Relaxed point defects in Ba6Ru3O14 (P3)

Each is one defect in a periodic cell, named by the atoms that it adds and removes. Nearby atoms may have rearranged, and its site needn't be the most stable one. Unless it was free, the lattice is the bulk crystal's, which may come from another functional.

One O vacancy (Ba24O55Ru12), relaxed in r2SCAN:
91
Lattice="-4.7803 -8.2891 -5.2476 4.7866 -8.2934 5.2487 -14.2552 -24.8685 5.1706" pbc="T T T"
Ru -4.75 -8.485 -5.107
Ba -2.857 -6.405 -2.951
Ba -7.648 -14.692 -2.738
Ba -4.039 -10.869 -2.609
O -5.959 -12.66 -2.545
Ru -4.746 -13.84 -1.493
O -1.558 -10.602 -1.349
O -11.143 -22.657 -0.511
O -9.198 -20.48 -0.514
O -1.637 -6.042 -0.472
O -3.515 -15.017 -0.441
O -6.36 -14.358 -0.409
O -4.377 -12.237 -0.366
Ba -6.814 -21.195 -0.065
Ba -10.16 -24.978 -0.042
Ba -5.387 -16.71 -0.044
Ru -14.24 -24.835 0.071
Ba -1.93 -13.056 0.064
Ba -0.656 -8.325 0.059
O -7.952 -17.131 0.739
O -17.391 -33.754 0.788
O -0.43 -15.152 0.8
O -12.691 -25.306 0.874
O -1.124 -17.857 1.017
O -3.197 -8.687 0.955
O -4.806 -19.384 1.112
O 0.415 -12.32 1.669
Ba -13.585 -27.511 2.327
Ba -7.314 -24.163 2.3
Ba -7.613 -14.737 2.338
Ba -4.104 -10.931 2.334
Ba -8.838 -19.194 2.431
Ba -2.562 -15.939 2.446
Ba 2.221 -7.591 2.439
Ba -12.079 -32.495 2.453
Ba -12.389 -23.006 2.462
O -14.648 -32.061 2.573
O -12.653 -29.948 2.565
O -15.481 -29.275 2.561
O -9.891 -23.777 2.581
O -7.899 -21.634 2.553
O -10.732 -20.984 2.607
O -5.135 -15.504 2.606
O -3.137 -13.376 2.621
O -5.988 -12.712 2.591
O -0.366 -7.175 2.669
O 1.632 -5.049 2.685
Ru 0.122 -11.003 2.816
Ru -9.492 -27.678 2.876
Ru -4.777 -19.355 2.899
Ru -14.293 -35.92 2.953
O -1.512 -10.635 3.375
O -9.503 -33.153 3.541
O -11.071 -27.151 3.548
O -8.225 -26.573 3.513
O -14.232 -24.983 3.535
O -4.783 -24.882 3.538
O 1.424 -10.042 3.531
Ru -14.27 -30.412 3.616
O -9.167 -29.293 3.581
Ru -9.487 -22.144 3.646
O -4.374 -20.975 3.579
O -6.35 -18.814 3.583
O -3.541 -18.261 3.612
O 0.022 -16.439 3.562
O -13.083 -34.792 3.688
Ru -4.765 -13.855 3.656
O -13.911 -28.756 4.694
O -8.226 -23.283 4.687
O -9.114 -20.516 4.747
O -13.028 -31.521 4.752
O -11.071 -22.663 4.768
O -3.51 -14.967 4.776
Ba -11.624 -36.729 5.154
Ba -11.522 -29.492 5.21
Ba -6.907 -28.496 5.215
Ba -10.061 -25.011 5.156
Ba -6.705 -21.29 5.183
Ba -2.136 -20.142 5.216
Ru -4.795 -24.964 5.313
Ru 0.07 -16.478 5.347
Ba 2.691 -11.89 5.324
O -1.09 -17.755 5.945
O -10.637 -34.334 5.993
O -0.285 -14.824 6.026
O -9.854 -31.522 6.058
O -5.943 -26.085 6.142
O -5.167 -23.341 6.05
O -4.741 -19.377 6.343
O -9.498 -27.594 6.419
O -9.145 -29.291 8.812
